Relaxed surfaces of Sr2Zn7Hf3 (P3m1)

Miller indices refer to the conventional cell with roughly a = 4.4 Å, c = 15.7 Å. A slab's termination, or an adsorbate's site, needn't be the most stable one. Unless it was free, the lattice is the bulk crystal's, which may come from another functional.

A (0001) slab (3 Hf, 2 Sr and 7 Zn atoms), relaxed in r2SCAN+rVV10 with the first 5 atoms held:
12
Lattice="4.3704 0 0 -2.1852 3.7849 0 0 0 27.7609" pbc="T T F"
Zn 0 2.523 12.707
Zn 2.185 1.262 12.95
Hf 0 0 14.387
Zn 0 2.523 15.332
Hf 2.185 1.262 16.467
Sr 0 0 7.706
Zn 2.185 1.262 9.926
Zn 0 2.523 9.96
Hf 0 0 11.246
Zn 0 0 17.708
Zn 0 2.523 17.925
Sr 2.185 1.262 20.047

A (11-20) slab (15 Hf, 10 Sr and 35 Zn atoms), relaxed in r2SCAN+rVV10:
60
Lattice="7.5698 0 0 0 16.0586 0 0 0 24.1409" pbc="T T F"
Zn 6.907 7.008 6.854
Sr 1.089 11.87 7.34
Sr 3.602 0.419 7.36
Zn 1.153 2.94 7.603
Zn 3.756 9.693 7.641
Zn 6.223 2.361 7.71
Zn 6.417 4.819 7.706
Zn 1.525 5.643 7.698
Zn 6.255 9.269 7.679
Hf 1.342 8.544 7.825
Hf 3.783 3.783 7.852
Hf 4.284 6.818 7.963
Sr 7.563 0.03 9.629
Sr 4.959 12.307 9.577
Hf 7.296 6.77 9.778
Zn 2.42 10.239 9.829
Zn 4.998 2.207 9.887
Zn 2.485 2.284 9.867
Zn 7.492 9.946 9.859
Zn 2.483 5.005 9.985
Zn 5.039 5.022 9.978
Zn 2.437 7.517 9.982
Hf -0.001 3.562 10.069
Hf 4.874 8.861 10.052
Zn 1.246 2.049 12.07
Zn 6.265 2.133 12.07
Hf 3.748 3.541 12.07
Zn 6.349 5.07 12.07
Zn 1.236 5.676 12.07
Hf 3.974 6.676 12.07
Zn 6.422 7.823 12.07
Hf 1.333 8.862 12.07
Zn 3.686 10.372 12.07
Zn 6.263 10.388 12.07
Sr 1.123 12.462 12.07
Sr 3.812 16.007 12.07
Hf -0.001 3.562 14.072
Hf 4.874 8.861 14.088
Zn 2.483 5.005 14.155
Zn 5.039 5.022 14.163
Zn 2.437 7.517 14.159
Zn 4.998 2.207 14.254
Zn 2.485 2.284 14.274
Zn 7.492 9.946 14.282
Zn 2.42 10.239 14.311
Hf 7.296 6.77 14.363
Sr 7.563 0.03 14.512
Sr 4.959 12.307 14.564
Hf 4.284 6.818 16.177
Hf 3.783 3.783 16.289
Hf 1.342 8.544 16.316
Zn 6.223 2.361 16.43
Zn 6.417 4.819 16.435
Zn 1.525 5.643 16.443
Zn 1.153 2.94 16.538
Zn 6.255 9.269 16.462
Zn 3.756 9.693 16.5
Sr 3.602 0.419 16.781
Sr 1.089 11.87 16.801
Zn 6.907 7.008 17.287

A (11-20) slab (24 Hf, 16 Sr and 56 Zn atoms), relaxed in r2SCAN+rVV10:
96
Lattice="7.5698 0 0 0 16.0586 0 0 0 30.6966" pbc="T T F"
Zn 6.878 7.001 6.853
Sr 1.177 11.835 7.302
Sr 3.587 0.416 7.36
Zn 1.186 2.853 7.603
Zn 6.292 9.289 7.617
Zn 3.779 9.65 7.616
Zn 6.226 2.352 7.714
Zn 6.378 4.836 7.744
Zn 1.492 5.581 7.713
Hf 3.788 3.773 7.849
Hf 1.357 8.496 7.801
Hf 4.217 6.798 7.876
Sr 7.557 0.05 9.635
Sr 5.019 12.232 9.551
Hf 7.4 6.739 9.82
Zn 7.541 9.919 9.797
Zn 2.485 10.158 9.822
Zn 2.487 2.324 9.89
Zn 4.988 2.266 9.912
Hf 7.527 3.575 10.006
Zn 2.49 4.975 9.997
Zn 5.015 5.194 10.019
Zn 2.502 7.494 9.973
Hf 4.959 8.76 9.998
Sr 1.213 12.397 11.912
Zn 6.293 10.273 12.012
Sr 3.789 16.043 11.957
Zn 1.251 2.19 12.069
Zn 6.288 2.221 12.094
Zn 6.31 5.03 12.134
Zn 1.234 5.417 12.08
Zn 6.356 7.699 12.117
Hf 1.272 8.807 12.05
Zn 3.74 10.146 12.069
Hf 3.777 3.556 12.151
Hf 3.845 6.704 12.196
Hf 0.002 3.528 14.247
Zn 2.501 5.026 14.248
Hf 4.999 8.843 14.237
Zn 7.538 10.061 14.224
Sr 5.009 12.414 14.232
Sr 0.01 16.029 14.245
Zn 2.515 2.239 14.261
Zn 5.037 2.188 14.271
Zn 5.036 5.15 14.299
Hf 7.528 6.705 14.307
Zn 2.464 7.709 14.267
Zn 2.482 10.272 14.265
Zn 1.252 2.188 16.426
Zn 6.3 2.239 16.435
Hf 3.787 3.528 16.449
Zn 6.286 5.026 16.449
Zn 1.251 5.15 16.397
Hf 3.743 6.705 16.39
Zn 6.249 7.709 16.43
Zn 6.267 10.272 16.431
Hf 1.214 8.843 16.46
Zn 3.753 10.061 16.472
Sr 1.224 12.414 16.465
Sr 3.794 16.029 16.452
Hf 7.562 3.556 18.546
Hf 0.06 6.704 18.5
Zn 2.503 2.221 18.602
Zn 5.036 2.19 18.628
Zn 2.525 5.03 18.562
Zn 5.019 5.417 18.617
Zn 2.571 7.699 18.58
Hf 5.057 8.807 18.646
Zn 7.525 10.146 18.628
Zn 2.508 10.273 18.685
Sr 0.004 16.043 18.74
Sr 4.998 12.397 18.785
Hf 3.742 3.575 20.69
Zn 6.275 4.975 20.7
Zn 1.23 5.194 20.678
Zn 6.286 7.494 20.723
Hf 1.174 8.76 20.698
Zn 1.203 2.266 20.785
Zn 6.272 2.324 20.807
Hf 3.615 6.739 20.876
Zn 3.756 9.919 20.899
Zn 6.27 10.158 20.875
Sr 3.772 0.05 21.061
Sr 1.234 12.232 21.145
Hf 0.003 3.773 22.848
Hf 0.432 6.798 22.82
Hf 5.142 8.496 22.895
Zn 2.441 2.352 22.982
Zn 2.593 4.836 22.953
Zn 5.277 5.581 22.984
Zn 4.971 2.853 23.094
Zn 2.507 9.289 23.079
Zn 7.564 9.65 23.08
Sr 7.372 0.416 23.337
Sr 4.962 11.835 23.394
Zn 3.093 7.001 23.844

A (11-23) slab (18 Hf, 12 Sr and 42 Zn atoms), relaxed in r2SCAN+rVV10 with the first 36 atoms held:
72
Lattice="7.5698 0 0 3.7849 17.3452 0 0 0 30.1875" pbc="T T F"
Hf 3.785 5.349 12.25
Sr 5.047 11.428 12.372
Zn 2.523 0.437 12.606
Zn 5.047 0.414 12.596
Zn 6.308 6.224 12.608
Hf 8.831 7.275 13.037
Hf 7.57 1.617 13.087
Zn 3.785 8.432 13.509
Zn 2.523 2.967 13.639
Zn 6.308 8.594 13.575
Zn 5.047 3.192 13.73
Sr 7.57 14.851 13.769
Hf 7.57 4.523 14.274
Sr 8.831 10.602 14.395
Zn 2.523 5.398 14.631
Zn 5.047 16.933 14.619
Zn 10.093 16.956 14.629
Hf 3.785 0.791 15.11
Hf 5.047 6.449 15.06
Zn 7.57 7.606 15.532
Zn 2.523 7.769 15.599
Zn 6.308 2.141 15.662
Zn 1.262 2.367 15.754
Sr 3.785 14.025 15.793
Hf 3.785 3.697 16.297
Sr 5.047 9.776 16.418
Zn 8.831 16.107 16.642
Zn 6.308 4.572 16.654
Zn 6.308 16.13 16.652
Hf 1.262 5.623 17.083
Hf 3.785 17.311 17.134
Zn 3.785 6.781 17.555
Zn 6.308 6.943 17.622
Zn 2.523 1.316 17.685
Zn 5.047 1.541 17.777
Sr 7.57 13.2 17.816
Sr 7.356 0.799 7.478
Zn 2.45 2.285 8.584
Zn 4.99 2.763 8.626
Hf 7.57 3.499 9.282
Zn 2.579 4.584 9.573
Sr 7.538 16.749 9.613
Zn 5.241 5.243 9.78
Zn 3.011 6.932 9.803
Hf 7.863 6.3 10.396
Zn 1.209 1.273 10.56
Zn 6.276 1.337 10.562
Hf 3.749 2.474 11.113
Hf 5.126 8.021 11.059
Zn 2.546 8.935 11.22
Zn 7.579 9.094 11.359
Zn 6.292 3.804 11.682
Sr 3.756 15.748 11.679
Zn 1.278 4.056 11.781
Hf 7.481 2.838 18.385
Sr 8.839 8.857 18.543
Zn 2.497 3.696 18.608
Zn 10.071 15.304 18.66
Zn 5.037 15.558 18.876
Hf 5.011 4.713 19.052
Hf 7.584 16.63 19.104
Zn 7.577 5.761 19.583
Zn 6.336 0.287 19.653
Zn 2.517 6.06 19.705
Zn 1.415 0.863 19.941
Hf 4.032 2.089 20.268
Sr 5.114 7.753 20.614
Hf 1.341 3.69 20.976
Zn 6.756 2.044 21.215
Zn 6.316 4.48 21.499
Zn 3.777 4.699 21.553
Sr 8.765 6.464 22.669

A (11-23) slab (27 Hf, 18 Sr and 63 Zn atoms), relaxed in r2SCAN+rVV10 with the first 34 atoms held:
108
Lattice="7.5698 0 0 3.7849 17.3452 0 0 0 36.2569" pbc="T T F"
Zn 7.57 7.606 15.532
Zn 2.523 7.769 15.599
Zn 6.308 2.141 15.662
Zn 1.262 2.367 15.754
Sr 3.785 14.025 15.793
Hf 3.785 3.697 16.297
Sr 5.047 9.776 16.418
Zn 8.831 16.107 16.642
Zn 6.308 4.572 16.654
Zn 6.308 16.13 16.652
Hf 1.262 5.623 17.083
Hf 3.785 17.311 17.134
Zn 3.785 6.781 17.555
Zn 6.308 6.943 17.622
Zn 2.523 1.316 17.685
Zn 5.047 1.541 17.777
Sr 7.57 13.2 17.816
Hf 7.57 2.871 18.32
Sr 8.831 8.95 18.441
Zn 2.523 3.746 18.677
Zn 5.047 15.281 18.665
Zn 10.093 15.304 18.675
Hf 5.047 4.797 19.106
Hf 7.57 16.485 19.157
Zn 7.57 5.955 19.579
Zn 2.523 6.117 19.645
Zn 6.308 0.49 19.708
Zn 1.262 0.715 19.8
Sr 3.785 12.374 19.839
Hf 3.785 2.045 20.343
Sr 5.047 8.124 20.464
Zn 6.308 2.92 20.7
Zn 6.308 14.479 20.698
Zn 8.831 14.455 20.689
Sr 7.339 0.733 7.519
Zn 2.442 2.207 8.592
Zn 4.969 2.74 8.664
Hf 7.571 3.466 9.276
Zn 2.6 4.498 9.545
Zn 3.097 6.839 9.603
Sr 7.516 16.718 9.621
Zn 5.285 5.2 9.805
Hf 8.004 6.254 10.418
Zn 1.193 1.262 10.591
Zn 6.267 1.324 10.583
Hf 5.16 7.872 11.011
Zn 2.547 8.705 11.148
Hf 3.742 2.453 11.158
Zn 7.591 8.988 11.287
Zn 6.28 3.759 11.701
Sr 3.735 15.717 11.688
Zn 1.254 3.955 11.791
Sr 5.036 11.187 11.814
Hf 3.668 5.429 12.2
Zn 2.496 0.391 12.597
Zn 5.035 0.389 12.569
Zn 6.321 6.128 12.619
Hf 7.566 1.614 13.148
Hf 8.804 7.241 13.105
Zn 3.804 8.383 13.42
Zn 6.312 8.608 13.529
Zn 2.531 2.957 13.675
Sr 7.527 14.822 13.74
Zn 5.032 3.282 13.771
Sr 8.893 10.572 14.075
Hf 7.621 4.5 14.33
Zn 5.044 16.907 14.623
Zn 10.085 16.929 14.621
Zn 2.572 5.41 14.653
Hf 5.067 6.455 15.047
Hf 3.79 0.784 15.09
Hf 3.796 15.693 21.136
Hf 1.26 3.979 21.156
Zn 3.8 5.101 21.628
Zn 6.32 5.315 21.689
Zn 6.338 17.036 21.704
Zn 8.84 17.343 21.877
Sr 7.548 11.535 22.069
Hf 7.657 1.239 22.31
Sr 8.883 7.297 22.539
Zn 2.601 2.151 22.734
Zn 4.996 13.624 22.694
Zn 10.073 13.673 22.736
Hf 7.55 14.878 23.141
Hf 5.108 3.14 23.176
Zn 7.586 4.366 23.678
Zn 10.082 16.175 23.669
Zn 5.047 16.354 23.718
Zn 2.564 4.495 23.779
Sr 3.59 10.899 24.376
Hf 3.65 0.378 24.474
Zn 6.309 1.165 24.629
Sr 5.085 6.417 24.629
Zn 6.234 12.874 24.759
Hf 1.22 2.299 25.099
Zn 8.771 13.28 25.061
Hf 3.8 14.231 25.184
Zn 3.818 3.301 25.678
Zn 6.389 15.171 25.7
Zn 6.323 3.584 25.788
Zn 9.068 15.835 26.001
Hf 4.204 17.024 26.286
Sr 1.348 5.296 26.729
Hf 5.179 1.23 27.005
Zn 6.873 16.875 27.301
Zn 2.559 1.948 27.51
Zn 7.606 2.23 27.628
Sr 5.006 3.961 28.756

A (11-22) slab (15 Hf, 10 Sr and 35 Zn atoms), relaxed in r2SCAN+rVV10 with the first 25 atoms held:
60
Lattice="7.5698 0 0 0 16.6427 0 0 0 27.0801" pbc="T T F"
Hf 3.785 5.862 11.565
Zn 6.308 6.773 11.813
Sr 0 15.478 11.917
Hf 1.262 7.869 12.111
Zn 3.785 9.075 12.439
Zn 2.523 1.029 12.514
Zn 5.047 1.005 12.507
Zn 6.308 9.244 12.485
Hf 0 2.259 12.849
Sr 1.262 11.336 13.055
Zn 2.523 3.666 13.232
Zn 5.047 3.901 13.296
Hf 0 5.288 13.673
Zn 2.523 6.199 13.921
Sr 3.785 14.904 14.026
Hf 5.047 7.295 14.219
Zn 0 8.501 14.548
Zn 1.262 0.431 14.616
Zn 6.308 0.455 14.623
Zn 2.523 8.67 14.594
Hf 3.785 1.685 14.957
Sr 5.047 10.763 15.163
Zn 6.308 3.093 15.34
Zn 1.262 3.327 15.404
Hf 3.785 4.714 15.782
Sr 7.351 0.658 7.439
Zn 2.448 2.309 8.306
Zn 4.982 2.817 8.282
Hf 0 3.625 8.832
Zn 3.026 7.062 8.85
Zn 2.589 4.718 8.985
Zn 5.254 5.426 9.12
Hf 0.334 6.528 9.613
Sr 3.769 16.22 9.707
Hf 5.095 8.286 10.057
Zn 2.519 9.201 10.053
Zn 7.545 9.415 10.205
Zn 1.221 1.586 10.396
Zn 6.283 1.651 10.386
Sr 4.973 11.663 10.567
Hf 3.766 2.853 10.791
Zn 6.306 4.252 11.187
Zn 1.286 4.473 11.248
Zn 6.343 5.607 15.982
Hf 1.272 6.656 16.285
Sr 7.457 14.51 16.523
Zn 3.807 7.797 16.682
Zn 6.315 8.078 16.743
Zn 2.486 16.574 16.753
Zn 5.033 0.258 16.976
Hf 0.022 1.301 17.005
Zn 2.578 2.369 17.421
Sr 1.304 9.923 17.424
Zn 5.212 2.981 17.662
Hf 0.249 4.207 17.814
Hf 5.129 5.913 18.305
Zn 2.965 4.334 18.713
Zn 2.548 6.793 18.761
Zn 0.004 6.979 18.752
Sr 5.026 8.912 19.618

A (11-21) slab (15 Hf, 10 Sr and 35 Zn atoms), relaxed in r2SCAN+rVV10 with the first 21 atoms held:
60
Lattice="7.5698 0 0 3.7849 16.2066 0 0 0 25.7278" pbc="T T F"
Zn 6.308 7.25 10.894
Hf 8.831 8.375 11.047
Zn 3.785 9.614 11.216
Zn 6.308 9.788 11.24
Sr 8.831 11.936 11.532
Sr 3.785 15.6 12.031
Zn 2.523 1.646 12.337
Zn 5.047 1.621 12.334
Hf 7.57 2.909 12.509
Zn 2.523 4.354 12.706
Zn 5.047 4.595 12.738
Hf 7.57 6.019 12.932
Zn 2.523 6.955 13.06
Hf 5.047 8.081 13.213
Zn 7.57 9.319 13.381
Zn 2.523 9.493 13.405
Sr 5.047 11.642 13.697
Sr 7.57 15.305 14.196
Zn 1.262 1.327 14.499
Zn 6.308 1.352 14.502
Hf 3.785 2.615 14.674
Sr 7.392 0.537 7.416
Zn 4.98 2.864 7.918
Zn 3.033 7.161 7.88
Zn 2.445 2.373 8.001
Hf 7.568 3.745 8.331
Zn 2.589 4.85 8.336
Zn 5.252 5.579 8.408
Hf 7.923 6.72 8.75
Zn 2.519 9.423 8.83
Hf 5.098 8.53 8.952
Zn 7.547 9.67 8.956
Sr 4.941 11.934 9.051
Sr 7.528 16.018 9.729
Zn 6.278 2.006 10.149
Zn 1.221 1.95 10.168
Hf 3.763 3.242 10.392
Zn 6.286 4.686 10.595
Zn 1.269 4.854 10.624
Hf 3.692 6.383 10.721
Zn 6.289 4.053 14.827
Zn 1.257 4.222 14.831
Hf 3.657 5.724 15.16
Zn 6.271 6.588 15.179
Hf 8.776 7.742 15.318
Zn 3.772 8.861 15.587
Zn 6.282 9.158 15.617
Sr 8.859 11.137 16.065
Zn 2.479 1.091 16.677
Hf 7.578 2.496 16.742
Sr 3.686 15.216 16.688
Zn 5.026 1.439 16.854
Zn 2.566 3.586 17.03
Hf 7.888 5.499 17.129
Zn 5.231 4.264 17.153
Hf 5.107 7.218 17.454
Zn 7.54 8.35 17.742
Zn 2.501 8.061 17.752
Zn 3.002 5.652 18.144
Sr 4.928 10.425 18.304

A (21-32) slab (24 Hf, 16 Sr and 56 Zn atoms), relaxed in r2SCAN+rVV10 with the first 38 atoms held:
96
Lattice="11.5631 0 0 -3.3037 16.3115 0 0 0 27.1419" pbc="T T F"
Zn 1.652 9.181 11.441
Zn 9.085 1.134 11.46
Hf 4.13 7.694 11.66
Hf 6.607 5.563 11.765
Zn 0 1.025 11.925
Zn 9.085 3.825 11.94
Sr -0.826 15.04 12
Zn 6.607 8.841 12.349
Sr 4.13 11.232 12.291
Zn 9.085 6.409 12.4
Zn 0 3.98 12.452
Hf 2.478 2.222 12.623
Zn 9.085 8.93 12.849
Zn 4.956 0.883 12.869
Hf 0 7.443 13.069
Hf 2.478 5.312 13.173
Zn 7.433 0.774 13.334
Zn 4.956 3.574 13.348
Sr 6.607 14.789 13.409
Sr 0 10.981 13.699
Zn 4.956 6.158 13.808
Zn 2.478 8.59 13.757
Zn 7.433 3.729 13.86
Hf 9.911 1.971 14.031
Zn 0.826 0.632 14.277
Zn 4.956 8.679 14.258
Hf 7.433 7.192 14.477
Hf 9.911 5.061 14.582
Zn 3.304 0.523 14.742
Zn 0.826 3.323 14.756
Sr 2.478 14.538 14.817
Sr 7.433 10.73 15.107
Zn 0.826 5.907 15.217
Zn -1.652 8.339 15.166
Zn 3.304 3.478 15.268
Hf 5.782 1.72 15.439
Zn 8.259 0.381 15.685
Zn 0.826 8.428 15.666
Sr -0.065 16.23 7.602
Zn 0.797 2.33 7.661
Zn 0.956 4.984 8.367
Hf 3.214 3.19 8.501
Zn -1.595 9.234 8.518
Zn 5.693 1.752 8.634
Zn 6.471 6.495 8.87
Hf 0.746 7.865 8.867
Zn 8.241 1.962 9.042
Sr 7.345 15.906 8.998
Zn 5.751 4.214 9.103
Sr 0.866 11.376 9.083
Hf 3.605 6.11 9.168
Zn 3.212 8.967 9.394
Zn 8.285 4.618 9.617
Zn 5.777 8.735 9.745
Hf 10.748 2.902 9.843
Zn 1.619 1.439 10.051
Hf -0.873 5.823 10.338
Hf 8.33 7.865 10.312
Zn 4.084 1.297 10.518
Sr 8.128 11.296 10.491
Sr 3.271 15.383 10.487
Zn 1.681 4.101 10.638
Zn 1.672 6.669 11.022
Zn -0.806 9.099 10.952
Zn 4.145 4.171 11.103
Hf 6.604 2.495 11.239
Hf 3.306 6.865 15.91
Hf 5.712 4.791 16.033
Zn 10.726 0.259 16.133
Zn 8.226 3.063 16.105
Zn 8.217 5.64 16.527
Sr -1.614 14.353 16.509
Zn 10.72 3.249 16.581
Zn 5.814 7.985 16.595
Sr 3.345 10.298 16.698
Hf 1.598 1.549 16.838
Zn 8.284 8.163 17.141
Zn 4.09 0.282 17.163
Hf -0.858 6.623 17.218
Hf 1.596 4.534 17.39
Zn 4.055 2.793 17.584
Zn 6.601 0.397 17.737
Sr 5.673 14.256 17.938
Zn 1.656 7.375 18.068
Sr -0.753 9.928 18.115
Hf 9.161 1.423 18.173
Zn 6.648 3.127 18.175
Zn 4.144 5.11 18.384
Zn 4.193 7.562 18.53
Zn -0.018 0.138 18.613
Hf 6.668 6.219 18.629
Hf 9.156 4.324 18.666
Zn -0.037 2.77 18.968
Zn 9.11 7.089 19.436
Zn -0.003 5.65 19.497
Sr 6.598 9.464 19.576

A (10-11) slab (9 Hf, 6 Sr and 21 Zn atoms), relaxed in r2SCAN+rVV10 with the first 14 atoms held:
36
Lattice="4.3704 0 0 2.1852 16.4986 0 0 0 26.4589" pbc="T T F"
Zn 2.185 0.724 11.384
Zn 4.37 6.254 11.391
Zn 4.37 8.746 11.978
Zn 2.185 3.646 12.073
Sr 2.185 14.745 12.096
Hf 4.37 1.7 12.91
Hf 2.185 7.069 12.879
Hf 4.37 4.755 13.63
Sr 2.185 10.567 13.704
Zn 2.185 0.17 13.846
Zn 4.37 7.997 14.394
Zn 2.185 2.83 14.473
Zn 2.185 5.385 15.075
Zn 2.185 16.355 15.068
Zn 4.37 2.115 7.689
Zn 2.185 9.022 8.191
Sr 4.37 15.965 8.316
Zn 4.37 4.666 8.395
Hf 4.37 7.715 9.177
Hf 2.185 2.735 9.254
Sr 4.37 11.196 9.605
Hf 2.185 5.628 9.857
Zn 4.37 1.093 10.167
Zn 2.185 8.838 10.71
Zn 4.37 3.72 10.849
Zn 4.37 2.82 15.696
Zn 2.185 7.882 15.739
Sr 4.37 13.971 16.078
Hf 4.37 6.155 16.496
Hf 2.185 0.946 16.616
Hf 2.185 3.886 17.325
Sr 4.37 9.428 17.548
Zn 2.185 16.115 17.691
Zn 4.37 2.189 18.145
Zn 2.185 6.562 18.127
Zn 4.37 4.903 18.83

A (10-13) slab (12 Hf, 8 Sr and 28 Zn atoms), relaxed in r2SCAN+rVV10 with the first 24 atoms held:
48
Lattice="4.3704 0 0 2.1852 19.6674 0 0 0 30.7775" pbc="T T F"
Hf 2.185 0.698 12.839
Zn 4.37 2.815 12.791
Zn 2.185 5.489 13.136
Zn 2.185 18.596 13.133
Zn 4.37 8.165 13.483
Sr 2.185 10.807 13.806
Sr 2.185 15.283 13.881
Zn 4.37 17.847 14.149
Zn 2.185 7.58 14.615
Zn 4.37 1.16 14.711
Hf 2.185 3.261 14.651
Hf 4.37 5.687 14.822
Zn 2.185 0.63 15.882
Hf 2.185 18.18 15.929
Zn 4.37 3.304 16.227
Zn 4.37 16.411 16.224
Zn 2.185 5.98 16.574
Sr 4.37 8.622 16.897
Sr 4.37 13.098 16.971
Zn 2.185 15.662 17.239
Hf 4.37 1.075 17.741
Zn 4.37 5.394 17.705
Zn 4.37 18.642 17.801
Hf 2.185 3.502 17.912
Sr 4.37 0.582 7.698
Zn 2.185 3.177 8.155
Hf 4.37 3.14 9.826
Zn 2.185 5.238 9.8
Zn 2.185 1.262 10.069
Sr 4.37 17.628 10.709
Zn 4.37 0.454 11.027
Zn 4.37 9.434 11.346
Hf 4.37 5.546 11.507
Zn 2.185 3.377 11.692
Hf 2.185 7.759 11.69
Zn 2.185 18.151 18.909
Hf 4.37 16.052 19.057
Zn 2.185 1.115 19.295
Zn 2.185 14.379 19.485
Zn 4.37 3.763 19.706
Sr 2.185 6.326 20.085
Hf 4.37 18.51 20.808
Hf 4.37 1.234 20.911
Zn 2.185 3.141 20.906
Zn 2.185 16.615 20.909
Zn 2.185 0.997 22.583
Zn 2.185 18.878 22.608
Sr 4.37 3.718 23.197

A (10-10) slab (9 Hf, 6 Sr and 21 Zn atoms), relaxed in r2SCAN+rVV10 with the first 16 atoms held:
36
Lattice="4.3704 0 0 0 16.0586 0 0 0 26.7548" pbc="T T F"
Zn 0 2.256 11.485
Zn 0 4.989 11.485
Zn 0 7.614 11.485
Zn 0 10.175 11.485
Zn 2.185 2.231 12.747
Zn 2.185 5.232 12.747
Hf 2.185 8.75 12.747
Sr 2.185 12.344 12.747
Hf 0 3.531 14.008
Hf 0 6.67 14.008
Zn 0 10 14.008
Sr 0 16.041 14.008
Zn 2.185 2.256 15.27
Zn 2.185 4.989 15.27
Zn 2.185 7.614 15.27
Zn 2.185 10.175 15.27
Zn 2.185 9.432 7.623
Zn 2.185 6.734 7.742
Sr 0 11.867 8.664
Zn 0 2.68 8.855
Zn 0 5.371 8.874
Hf 0 8.341 8.877
Sr 2.185 0.165 10.009
Hf 2.185 3.674 10.155
Zn 2.185 9.788 10.167
Hf 2.185 6.621 10.335
Zn 0 5.246 16.442
Zn 0 2.363 16.542
Hf 0 8.633 16.571
Sr 0 12.167 16.754
Hf 2.185 6.7 17.775
Sr 2.185 0.221 17.944
Hf 2.185 3.741 17.852
Zn 2.185 9.599 17.883
Zn 0 5.197 18.924
Zn 0 2.587 19.122

A (21-30) slab (24 Hf, 16 Sr and 56 Zn atoms), relaxed in r2SCAN+rVV10 with the first 36 atoms held:
96
Lattice="11.5631 0 0 0 16.0586 0 0 0 26.8445" pbc="T T F"
Hf 10.737 3.531 11.515
Hf 10.737 6.67 11.515
Zn 10.737 10 11.515
Sr 10.737 16.041 11.515
Zn 1.652 2.256 11.992
Zn 1.652 4.989 11.992
Zn 1.652 7.614 11.992
Zn 1.652 10.175 11.992
Zn 4.13 2.231 12.469
Zn 4.13 5.232 12.469
Hf 4.13 8.75 12.469
Sr 4.13 12.344 12.469
Hf 6.607 3.531 12.945
Hf 6.607 6.67 12.945
Zn 6.607 10 12.945
Sr 6.607 16.041 12.945
Zn 9.085 2.256 13.422
Zn 9.085 4.989 13.422
Zn 9.085 7.614 13.422
Zn 9.085 10.175 13.422
Zn 0 2.231 13.899
Zn 0 5.232 13.899
Hf 0 8.75 13.899
Sr 0 12.344 13.899
Hf 2.478 3.531 14.376
Hf 2.478 6.67 14.376
Zn 2.478 10 14.376
Sr 2.478 16.041 14.376
Zn 4.956 2.256 14.853
Zn 4.956 4.989 14.853
Zn 4.956 7.614 14.853
Zn 4.956 10.175 14.853
Zn 7.433 2.231 15.33
Zn 7.433 5.232 15.33
Hf 7.433 8.75 15.33
Sr 7.433 12.344 15.33
Zn 2.527 9.663 7.665
Sr 5.016 11.797 7.805
Zn 4.924 2.715 8.057
Hf 4.869 8.363 8.232
Zn 5.084 5.46 8.276
Sr 7.358 0.268 8.432
Zn 10.595 7.044 8.492
Zn 7.336 9.532 8.596
Hf 7.342 3.714 8.73
Hf 7.735 6.711 8.865
Zn 9.883 9.396 8.997
Zn 9.821 2.311 9.128
Zn 9.879 4.834 9.122
Sr 0.759 12.035 9.306
Zn 0.812 2.598 9.472
Zn 0.842 5.325 9.571
Hf 0.88 8.655 9.679
Sr 3.203 0.197 9.787
Hf 3.316 3.682 10.091
Hf 3.242 6.65 10.062
Zn 3.314 9.952 10.08
Zn 5.759 10.145 10.521
Zn 5.746 2.281 10.561
Zn 5.788 7.602 10.581
Zn 5.811 5.012 10.662
Sr 8.267 12.206 10.795
Zn 8.211 2.21 11.047
Zn 8.279 5.156 11.108
Hf 8.25 8.699 11.087
Hf 9.871 3.574 15.833
Zn 9.949 9.986 15.819
Hf 9.842 6.688 15.867
Sr 9.943 0.073 16.027
Zn 0.792 4.991 16.222
Zn 0.789 7.606 16.195
Zn 0.821 2.297 16.296
Zn 0.857 10.192 16.344
Zn 3.279 5.245 16.666
Hf 3.275 8.698 16.693
Zn 3.287 2.268 16.753
Sr 3.397 12.159 17.064
Hf 5.74 3.635 17.211
Hf 5.692 6.665 17.23
Zn 5.806 9.566 17.406
Sr 5.788 0.173 17.463
Zn 8.167 5.061 17.748
Zn 8.207 2.48 17.8
Zn 8.332 9.976 17.764
Zn 8.205 7.54 18.018
Hf 10.777 8.595 18.131
Zn 10.72 2.668 18.329
Zn 10.78 5.416 18.25
Hf 1.72 6.7 18.527
Sr 10.744 12.023 18.485
Hf 1.712 3.758 18.562
Zn 1.667 9.545 18.795
Sr 1.517 0.376 18.966
Zn 4.086 5.222 19.107
Zn 4.122 8.145 19.113
Zn 4.107 2.579 19.218
